Relaxed point defects in AsLi3Se4 (I-42m)

Each is one defect in a periodic cell, named by the atoms that it adds and removes. Nearby atoms may have rearranged, and its site needn't be the most stable one. Unless it was free, the lattice is the bulk crystal's, which may come from another functional.

One interstitial Ag atom (AgAs8Li24Se32), relaxed in r2SCAN+rVV10 with the lattice free:
65
Lattice="-11.8617 -0.0094 0 -0.0094 -11.8513 0.0001 17.7784 -17.7628 10.8306" pbc="T T T"
Se -1.303 -13.335 1.219
Se -4.65 -10.386 1.219
Se -7.285 -13.156 1.283
Se 1.332 -10.565 1.283
Se -7.285 -7.255 1.322
Se -1.366 -7.305 1.32
Se -4.577 -4.565 1.32
Se 1.342 -4.615 1.322
Ag -2.976 -11.86 2.496
Li -5.965 -14.785 2.62
Li 0.013 -8.936 2.62
Li -2.972 -5.935 2.645
Li 0.02 -14.844 2.711
Li 2.955 -11.856 2.658
Li -5.972 -8.877 2.711
Li 2.959 -5.93 2.694
Se -1.626 -16.2 3.983
Se 4.309 -16.145 4.003
Se 1.622 -13.463 4.021
Se 4.287 -10.249 4.02
Se 1.601 -7.567 4.003
Se -4.326 -7.521 3.983
Se -4.419 -13.45 4.073
Se -1.533 -10.271 4.073
Li -0.003 -17.771 5.336
Li 5.903 -17.792 5.336
Li -2.976 -11.86 5.339
As -2.945 -20.649 5.393
As 8.845 -14.913 5.393
As 2.953 -14.827 5.378
Li 0.141 -11.878 5.445
Li 5.769 -11.833 5.445
As 2.957 -8.885 5.378
Se 7.557 -22.122 6.746
Se 4.319 -19.397 6.716
Se 1.581 -16.166 6.716
Se 10.205 -13.432 6.746
Se 1.621 -22.061 6.78
Se 10.288 -19.297 6.755
Se 7.473 -16.256 6.755
Se 4.278 -13.502 6.78
Li 2.95 -17.781 8.041
Li 2.945 -23.707 8.092
Li 5.901 -20.785 8.081
Li 11.843 -20.698 8.089
Li 8.881 -17.777 8.099
Li 5.918 -14.856 8.089
Li 11.86 -14.768 8.081
Li 8.876 -23.702 8.264
Se 13.181 -25.005 9.439
Se 4.571 -22.4 9.439
Se 7.291 -19.171 9.397
Se 13.19 -19.076 9.423
Se 4.572 -16.478 9.423
Se 10.471 -16.382 9.397
Se 7.242 -25.099 9.468
Se 10.51 -22.306 9.468
Li 14.843 -26.635 10.729
Li 14.771 -20.76 10.729
As 5.936 -17.831 10.741
As 11.825 -17.723 10.741
Li 8.879 -26.674 10.82
As 5.907 -23.734 10.81
As 11.845 -23.671 10.81
Li 8.873 -20.731 10.82
